Relaxed structures from a DFT study of an interstitial N2 molecule in amorphous In2O3

They can include metastable forms and reference structures, such as a clean host or a free molecule. Learned potentials proposed many of the starting structures, and made any amorphous part.

A periodic cell (In72N2O108), relaxed in r2SCAN:
182
Lattice="13.4645 0 0 0 13.4645 0 0 0 13.4645" pbc="T T T"
O 0.558 4.325 0.127
In 7.065 0.001 0.216
O 8.358 1.665 0.196
O 2.823 1.986 0.167
In 0.939 0.692 0.268
In 7.695 5.135 0.317
In 13.397 6.546 0.311
In 10.375 0.994 0.388
In 4.707 3.025 0.534
O 11.441 5.747 0.542
O 5.547 11.94 0.599
In 3.884 13.424 0.557
In 10.408 7.625 0.674
O 4.198 7.944 0.655
In 8.911 10.593 0.686
In 3.277 6.075 0.946
In 6.328 7.838 0.95
O 12.379 0.364 1.025
O 12.434 8.289 0.982
O 2.027 12.492 0.964
O 11.329 2.891 1.135
O 9.973 12.426 1.117
O 8.457 6.987 1.273
O 5.998 5.802 1.52
O 12.99 10.978 1.657
O 2.006 9.256 1.907
O 10.123 9.403 1.872
O 3.453 4.183 1.997
In 1.326 3.902 2.126
O 8.804 4.386 2.136
O 1.26 6.03 2.052
O 1 1.814 2.199
In 10.981 4.675 2.222
O 7.14 0.415 2.298
In 8.071 2.45 2.318
O 5.986 3.007 2.256
In 11.679 12.359 2.446
O 4.014 0.807 2.496
O 9.877 1.231 2.581
O 5.874 9.052 2.632
In 5.894 11.143 2.566
In 1.63 11.229 2.581
In 12.382 1.82 2.668
O 7.986 11.078 2.664
In 12.426 9.223 2.822
In 3.847 8.83 2.951
O 3.811 11.01 3.096
In 5.169 4.963 3.209
O 3.754 6.693 3.187
In 8.803 12.986 3.222
O 12.779 3.857 3.255
In 8.444 6.326 3.282
O 10.531 6.257 3.49
In 5.662 1.262 3.684
In 2.396 1.269 3.768
O 12.467 0.191 3.894
In 1.781 6.949 3.868
In 9.273 9.77 3.901
O 10.375 11.71 3.977
O 13.441 7.881 4.149
O 1.897 12.744 4.122
O 0.121 10.759 4.227
N 10.27 3.342 4.334
O 8.162 8.101 4.348
O 5.889 12.491 4.272
O 6.896 5.64 4.436
O 7.381 2.262 4.514
O 1.811 3.122 4.53
O 11.13 9.082 4.484
N 10.204 2.306 4.691
O 2.63 8.832 4.799
In 3.839 12.162 4.862
O 4.856 3.929 4.986
In 11.548 7.164 5.116
O 4.134 0.855 5.203
In 13.457 3.916 5.295
In 0.073 12.619 5.373
O 8.526 13.189 5.386
O 1.548 5.581 5.478
O 5.605 9.992 5.601
In 0.592 9.384 5.742
In 6.861 4.052 5.756
In 6.705 8.196 5.755
In 6.884 11.674 5.926
In 3.083 4.132 5.962
O 12.292 5.433 6.047
O 8.596 10.533 5.996
In 10.24 12.089 6.073
O 12.058 2.759 6.347
In 8.315 1.515 6.407
O 1.192 0.567 6.493
O 4.969 7.354 6.566
In 3.846 9.206 6.596
O 8.824 3.545 6.684
O 10.023 6.553 6.769
O 12.828 7.97 6.79
O 3.412 11.515 6.773
O 11.942 13.12 6.776
In 10.692 4.358 6.881
O 6.459 2.31 7.146
In 4.712 1.143 7.194
O 0.503 11.071 7.226
In 1.173 6.582 7.299
O 1.912 8.567 7.34
O 3.539 2.791 7.427
O 10.793 10.747 7.538
In 13.126 1.515 7.636
O 6.837 5.221 7.627
O 7.66 8.378 7.649
O 6.163 12.76 7.587
O 2.955 5.457 7.816
In 1.929 12.706 7.96
O 0.765 3.41 8.091
In 8.437 6.551 8.122
In 9.059 9.84 8.149
O 8.928 0.644 8.181
In 4.941 6.109 8.249
In 11.584 7.137 8.234
O 4.595 9.639 8.524
In 12.26 11.767 8.571
O 3.758 0.153 8.775
O 10.959 5.101 8.831
In 4.635 11.651 8.763
In 6.838 3.385 8.917
O 13.456 6.392 8.998
In 1.188 9.638 9.014
In 2.724 3.68 9.098
O 0.246 13.392 9.094
O 10.274 8.366 9.272
O 12.006 2.183 9.37
In 7.375 13.201 9.412
In 12.927 4.253 9.506
O 2.408 11.29 9.527
O 5.1 4.328 9.585
O 8.502 11.309 9.557
In 10.082 1.45 9.773
O 12.782 10.053 9.812
O 8.731 3.223 9.921
O 6.37 1.647 10.109
O 8.32 6.274 10.146
O 11.167 12.91 10.079
O 4.812 6.842 10.172
O 2.259 8.318 10.215
In 4.355 8.799 10.395
O 5.703 12.317 10.525
O 1.414 4.689 10.604
O 3.148 2.452 10.684
In 9.843 4.955 10.755
O 6.421 9.292 10.774
In 12.787 0.655 10.893
In 4.515 0.888 10.853
In 1.111 6.769 10.898
O 8.647 0.483 11.031
In 11.435 8.816 11.029
O 11.847 4.614 11.241
In 9.622 11.994 11.188
In 5.297 5.292 11.491
In 7.832 7.961 11.464
In 2.151 11.597 11.582
O 12.79 7.408 11.738
In 7.814 2.497 11.788
O 11.068 1.624 11.964
O 3.905 10.135 12.028
O 3.277 13.179 12.013
O 0.339 2.032 12.152
In 2.052 3.398 12.216
O 9.807 7.98 12.154
O 10.91 10.611 12.233
In 6.056 10.812 12.169
O 0.245 12.672 12.155
O 1.052 10.046 12.401
O 9.053 4.198 12.508
O 6.654 6.612 12.527
O 6.328 3.774 12.648
O 8.004 11.859 12.649
In 12.21 3.397 12.796
O 3.743 4.707 12.796
O 1.855 6.988 12.941
O 5.446 1.143 12.996
In 12.809 10.975 13.043
In 2.548 8.975 13.329
O 7.318 9.386 13.372

A periodic cell (In72N2O108), relaxed in HSE06:
182
Lattice="13.4645 0 0 0 13.4645 0 0 0 13.4645" pbc="T T T"
O 0.544 4.322 0.111
In 7.049 0.001 0.215
O 8.341 1.652 0.178
O 2.827 2 0.153
In 0.941 0.699 0.251
In 7.692 5.139 0.317
In 13.368 6.561 0.318
In 10.356 0.992 0.394
In 4.705 3.04 0.528
O 11.42 5.789 0.574
O 4.186 7.91 0.607
O 5.534 11.95 0.607
In 3.884 13.443 0.554
In 10.389 7.659 0.669
In 8.849 10.605 0.713
In 3.25 6.08 0.942
In 6.298 7.834 0.947
O 12.379 0.364 1.014
O 12.416 8.291 1.015
O 2.03 12.529 0.979
O 11.338 2.891 1.125
O 9.97 12.415 1.101
O 8.456 6.981 1.279
O 6.002 5.808 1.519
O 12.985 10.993 1.668
O 2.036 9.3 1.896
O 10.069 9.413 1.855
O 3.439 4.197 1.986
In 1.314 3.91 2.084
O 8.797 4.365 2.106
O 1.242 6.025 2.058
O 1.013 1.831 2.177
In 10.959 4.665 2.207
O 7.131 0.413 2.292
In 8.053 2.449 2.312
O 5.969 3.002 2.252
In 11.654 12.364 2.428
O 4.013 0.812 2.496
O 9.837 1.217 2.546
In 12.408 1.815 2.634
O 5.818 9.072 2.601
In 5.864 11.15 2.568
In 1.641 11.258 2.581
O 7.957 11.089 2.683
In 12.468 9.233 2.832
In 3.82 8.837 2.98
O 3.796 11.018 3.143
O 12.784 3.842 3.227
In 5.167 4.966 3.199
O 3.732 6.702 3.168
In 8.787 12.987 3.223
In 8.441 6.327 3.28
O 10.5 6.172 3.551
In 5.662 1.248 3.673
In 2.402 1.286 3.743
O 12.463 0.19 3.86
In 1.778 6.918 3.883
In 9.263 9.76 3.887
O 10.36 11.706 3.962
O 13.462 7.887 4.149
O 1.893 12.777 4.118
O 0.155 10.757 4.241
N 10.32 3.183 4.3
O 8.129 8.105 4.345
O 5.875 12.488 4.278
O 6.92 5.574 4.386
O 11.12 9.047 4.429
O 7.358 2.245 4.516
O 1.804 3.102 4.557
N 10.274 2.201 4.767
O 2.642 8.797 4.827
In 3.825 12.19 4.877
O 4.847 3.996 5.003
In 11.559 7.156 5.101
O 4.143 0.87 5.203
In 13.444 3.919 5.252
In 0.067 12.634 5.355
O 8.532 13.194 5.387
O 1.543 5.569 5.501
O 5.611 10.012 5.642
In 6.863 4.048 5.748
In 6.746 8.272 5.812
In 0.611 9.379 5.754
In 6.887 11.693 5.925
In 3.075 4.114 5.967
O 12.263 5.414 5.988
O 8.582 10.534 5.986
In 10.238 12.079 6.049
In 8.293 1.512 6.41
O 12.104 2.784 6.375
O 1.174 0.544 6.511
O 8.846 3.533 6.625
O 5.028 7.387 6.617
In 3.86 9.204 6.613
O 11.939 13.099 6.744
O 10.037 6.551 6.799
O 12.845 7.942 6.773
O 3.41 11.524 6.771
In 10.697 4.357 6.872
In 4.704 1.153 7.193
O 6.452 2.317 7.151
O 0.511 11.057 7.226
In 1.203 6.589 7.315
O 3.547 2.801 7.441
O 1.922 8.567 7.354
O 10.784 10.768 7.526
O 6.859 5.209 7.631
O 6.168 12.76 7.588
In 13.134 1.514 7.652
O 7.717 8.388 7.676
O 2.971 5.449 7.817
In 1.919 12.693 7.96
In 8.443 6.542 8.122
O 8.892 0.66 8.187
O 0.772 3.364 8.172
In 11.601 7.128 8.23
In 9.093 9.847 8.179
In 4.956 6.094 8.254
O 4.566 9.665 8.544
In 12.266 11.759 8.556
O 3.758 0.155 8.762
O 10.986 5.077 8.82
In 4.636 11.668 8.756
In 6.828 3.366 8.924
O 0.001 6.378 8.986
In 1.207 9.644 9.022
In 2.712 3.677 9.103
O 0.234 13.383 9.087
O 10.342 8.388 9.269
O 11.985 2.16 9.375
In 7.376 13.188 9.424
In 12.925 4.244 9.521
O 2.401 11.303 9.533
O 5.137 4.344 9.601
O 8.521 11.306 9.572
In 10.073 1.426 9.761
O 12.806 10.056 9.79
O 8.717 3.208 9.917
O 6.368 1.639 10.128
O 8.395 6.308 10.143
O 11.165 12.904 10.064
O 4.815 6.841 10.166
O 2.254 8.314 10.228
In 4.361 8.791 10.393
O 5.706 12.308 10.515
O 1.418 4.707 10.616
O 3.17 2.473 10.685
In 9.842 4.916 10.734
O 6.422 9.275 10.797
In 12.777 0.64 10.885
In 4.512 0.895 10.855
In 1.097 6.776 10.908
O 8.656 0.471 11.023
In 11.454 8.845 11.03
O 11.829 4.576 11.244
In 9.634 11.996 11.196
In 5.291 5.303 11.501
In 7.84 7.958 11.475
In 2.17 11.601 11.578
O 12.778 7.415 11.735
In 7.8 2.502 11.791
O 11.079 1.592 11.983
O 3.91 10.124 12.019
O 3.299 13.172 12.014
O 0.35 2.025 12.132
O 0.268 12.689 12.149
In 2.056 3.406 12.207
O 9.793 8.092 12.175
O 10.982 10.654 12.188
In 6.049 10.805 12.169
O 1.073 10.084 12.434
O 9.018 4.206 12.479
O 6.667 6.606 12.521
O 6.316 3.78 12.652
O 7.993 11.859 12.654
In 12.223 3.353 12.781
O 3.737 4.72 12.795
O 5.44 1.147 13.003
O 1.816 7.002 12.958
In 12.832 11.016 13.054
In 2.553 8.975 13.326
O 7.27 9.399 13.401
